Relaxed surfaces of TlLa7GaAl7O24 (R3)

Miller indices refer to the conventional cell with roughly a = 10.7 Å, c = 13.1 Å. A slab's termination, or an adsorbate's site, needn't be the most stable one. Unless it was free, the lattice is the bulk crystal's, which may come from another functional.

A (11-23) slab (28 Al, 4 Ga, 28 La, 96 O and 4 Tl atoms), relaxed in r2SCAN with the first 65 atoms held:
160
Lattice="7.6061 0 0 0.0195 17.0251 0 0 0 29.2352" pbc="T T F"
Al 7.6 0.032 12.046
Al 3.757 0.016 12.096
O 5.668 0.264 12.131
Al 3.782 8.526 12.064
Al 7.615 8.546 12.069
O 3.593 12.627 12.136
O 7.352 4.152 12.157
O 1.899 8.724 12.167
O 0.146 6.743 12.738
O 3.964 15.278 12.787
La 5.667 2.578 12.926
La 1.878 11.065 12.915
La 5.696 11.06 12.906
Tl 1.908 2.552 12.964
O 3.622 6.875 13.065
O 7.404 15.481 13.057
O 0.237 1.126 13.638
O 1.875 4.752 13.628
O 3.935 9.529 13.715
O 5.62 13.381 13.683
Al 3.785 5.09 13.762
Al 7.567 5.091 13.752
O 7.439 9.221 13.839
Ga 7.596 13.632 13.777
Al 3.757 13.655 13.781
O 1.911 13.907 13.793
O 3.637 0.714 13.86
O 5.67 5.329 13.858
O 0.122 11.806 14.422
O 3.948 3.348 14.505
La 1.887 7.699 14.616
La 5.679 7.677 14.619
La 1.896 16.196 14.608
La 5.667 16.188 14.632
O 7.396 3.507 14.798
O 3.489 12.054 14.857
O 0.157 6.115 15.322
O 5.687 1.511 15.394
O 1.879 9.974 15.398
Al 7.6 10.252 15.444
O 3.981 14.649 15.392
Al 3.763 1.722 15.462
Al 7.595 1.741 15.467
O 3.573 5.822 15.534
Al 3.757 10.236 15.494
O 5.668 10.484 15.529
O 1.879 1.919 15.565
O 7.352 14.372 15.555
O 0.146 16.963 16.136
O 3.944 8.473 16.185
La 1.859 4.26 16.313
La 5.676 4.255 16.304
La 5.667 12.798 16.324
Tl 1.908 12.772 16.362
O 3.602 0.07 16.463
O 7.384 8.676 16.455
O 0.237 11.347 17.036
O 1.875 14.972 17.026
O 3.915 2.724 17.113
O 5.6 6.576 17.081
Ga 7.576 6.827 17.175
Al 3.738 6.85 17.179
O 1.891 7.102 17.191
Al 3.785 15.311 17.16
Al 7.567 15.311 17.15
O 0.696 6.291 7.379
O 4.79 14.903 7.61
La 1.612 4.355 7.856
La 5.529 12.82 7.934
O 3.207 8.535 8.145
O 7.326 16.889 8.055
O 0.179 2.665 8.591
O 5.625 7.153 8.649
Al 7.351 6.762 8.722
O 7.455 10.852 8.728
O 4.104 11.214 8.658
O 3.557 2.306 8.819
Al 3.859 7.064 8.842
Al 0.194 15.423 8.826
O 1.956 15.514 8.783
Al 3.663 15.2 8.858
O 3.295 5.428 8.989
Tl 1.774 9.77 9.01
O 7.345 13.736 9.113
La 5.785 1.072 9.214
La 1.792 0.965 9.462
La 5.61 9.492 9.562
O 7.542 5.31 9.743
O 3.809 13.699 9.788
O 0.261 7.964 9.984
O 4.091 16.411 10.132
Ga 7.529 3.434 10.346
O 1.869 11.695 10.303
Al 7.607 11.853 10.322
Al 3.714 3.298 10.388
O 5.555 3.257 10.367
Al 3.756 11.887 10.357
O 1.905 3.643 10.457
O 5.743 12.088 10.459
O 7.47 15.952 10.517
O 3.761 7.461 10.565
O 0.072 1.575 11.021
La 1.929 5.969 11.24
O 3.993 10.181 11.17
La 5.696 5.936 11.285
La 1.924 14.437 11.272
La 5.742 14.458 11.287
O 7.417 10.305 11.413
O 3.468 1.819 11.53
O 3.94 4.481 11.931
O 0.155 12.964 11.882
O 5.74 8.31 12.003
O 1.921 16.746 11.968
O 7.447 2.373 17.282
O 3.649 10.895 17.297
O 5.654 15.588 17.303
O 0.057 4.989 17.76
La 1.833 0.913 17.932
La 5.61 9.398 17.941
La 1.863 9.45 17.921
O 3.974 13.581 17.869
La 5.682 0.936 17.973
O 3.594 5.231 18.25
O 7.421 13.741 18.193
O 1.858 3.202 18.748
O 3.946 7.884 18.715
O 5.67 11.737 18.716
O 0.173 16.398 18.683
Al 3.792 3.418 18.876
Al 0.022 3.529 18.883
O 5.731 3.573 18.914
Al 0.016 11.948 18.858
Al 3.781 12.005 18.892
O 1.918 12.086 18.883
O 7.104 7.538 19.076
O 3.416 15.982 19.076
O 7.6 10.156 19.397
O 3.768 1.642 19.466
La 5.597 5.833 19.806
La 5.735 14.397 19.761
La 1.777 14.267 19.926
O 0.165 1.702 20.096
Tl 2.163 5.784 20.129
O 3.963 10.088 20.099
Al 0.056 8.656 20.344
Al 3.844 0.133 20.361
O 0.334 4.628 20.449
O 1.749 8.246 20.394
Al 3.508 8.396 20.36
O 4.03 12.954 20.491
O 5.563 16.815 20.463
Ga 7.432 16.96 20.497
O 3.59 4.071 20.627
O 7.326 12.64 20.559
O 3.916 6.879 21.148
O 0.203 15.358 21.196
La 2.018 2.548 21.274
La 5.782 11.089 21.25
O 2.637 0.411 21.549
O 6.499 8.967 21.56

A (3-1-21) slab (21 Al, 3 Ga, 21 La, 72 O and 3 Tl atoms), relaxed in r2SCAN with the first 47 atoms held:
120
Lattice="7.6061 0 0 0.0584 16.9901 0 0 0 25.8724" pbc="T T F"
O 3.987 3.451 11.099
La 5.706 7.639 11.233
La 1.934 7.663 11.225
La 5.756 16.145 11.226
La 1.965 16.161 11.242
O 7.435 3.311 11.402
O 3.548 11.78 11.466
O 1.914 4.994 11.697
O 5.678 13.515 11.823
O 7.459 0.706 11.993
Al 3.824 5.09 12.048
Al 7.606 5.098 12.042
O 3.695 9.188 12.011
Ga 0.048 13.59 12.08
Al 3.816 13.601 12.101
O 3.954 0.99 12.166
O 0.296 9.612 12.207
O 5.709 5.156 12.296
O 1.969 13.743 12.31
O 0.185 6.901 12.756
O 4.022 15.37 12.803
La 1.898 2.552 12.914
La 5.715 2.555 12.905
Tl 1.966 11.007 12.944
La 5.726 11.053 12.941
O 3.661 6.719 13.057
O 7.462 15.277 13.127
O 1.957 16.901 13.531
O 5.746 8.439 13.569
O 3.612 4.112 13.696
O 7.41 12.613 13.739
Al 0.014 0.041 13.781
O 0.196 4.457 13.804
Al 0.048 8.519 13.796
Al 3.821 8.51 13.778
Al 3.834 16.981 13.799
O 4.039 12.909 13.863
O 5.688 0.112 14.018
O 1.938 8.546 13.998
O 0.141 1.79 14.411
O 4.007 10.252 14.505
La 1.926 5.972 14.647
La 5.717 5.957 14.631
La 5.725 14.44 14.638
La 1.954 14.465 14.63
O 7.455 10.113 14.807
O 3.509 1.591 14.871
O 7.027 7.559 7.266
O 2.985 15.925 7.422
La 2.091 0.941 7.903
La 5.936 9.362 7.893
O 4.727 5.585 7.967
O 0.384 13.738 8.121
O 3.523 2.621 8.716
Ga 0.208 6.887 8.698
O 7.396 10.917 8.652
O 5.721 15.204 8.744
Al 3.993 15.505 8.743
O 0.294 2.814 8.789
O 1.987 6.363 8.802
Al 3.746 6.657 8.846
O 4.131 11.267 8.803
Al 7.495 15.239 8.806
O 0.454 16.898 9.096
O 4.192 8.361 9.212
La 1.946 12.417 9.214
La 5.654 4.043 9.268
La 5.914 12.668 9.45
Tl 1.935 4.04 9.61
O 3.738 16.975 9.717
O 7.525 8.408 9.829
O 3.522 14.281 10.008
O 7.253 5.774 10.133
O 1.995 10.056 10.136
O 5.754 1.603 10.214
Al 3.824 10.2 10.345
Al 3.872 1.716 10.397
Al 7.592 1.758 10.365
Al 0.139 10.19 10.365
O 3.986 6.122 10.531
O 0.094 14.77 10.532
O 1.883 1.658 10.592
O 5.734 10.188 10.624
O 0.208 11.994 10.966
O 1.939 11.854 15.059
O 5.699 3.394 15.296
O 7.549 7.417 15.303
O 3.81 15.893 15.286
Al 3.826 11.828 15.447
Ga 0.034 3.341 15.542
Al 3.705 3.412 15.526
Al 7.562 11.932 15.46
O 1.881 3.589 15.686
O 5.669 11.994 15.665
O 4.131 7.848 15.823
O 0.35 16.368 15.845
O 3.948 5.202 16.129
O 0.169 13.696 16.122
La 5.543 0.974 16.337
La 1.8 9.498 16.327
La 5.733 9.695 16.616
Tl 1.858 1.214 16.73
O 7.098 5.33 16.811
O 3.285 13.83 16.756
Al 0.144 6.955 17.029
Al 3.923 15.457 16.994
O 7.521 2.209 17.145
Al 3.634 6.664 17.098
O 1.912 6.95 17.067
O 3.486 10.943 17.069
O 0.318 11.208 17.142
Al 7.461 15.17 17.111
O 5.705 15.475 17.127
O 4.094 2.706 17.227
O 3.367 16.957 17.693
O 7.25 8.427 17.752
La 5.428 4.329 18.06
La 1.682 12.789 18.07
O 4.549 6.296 18.492
O 0.767 14.741 18.497
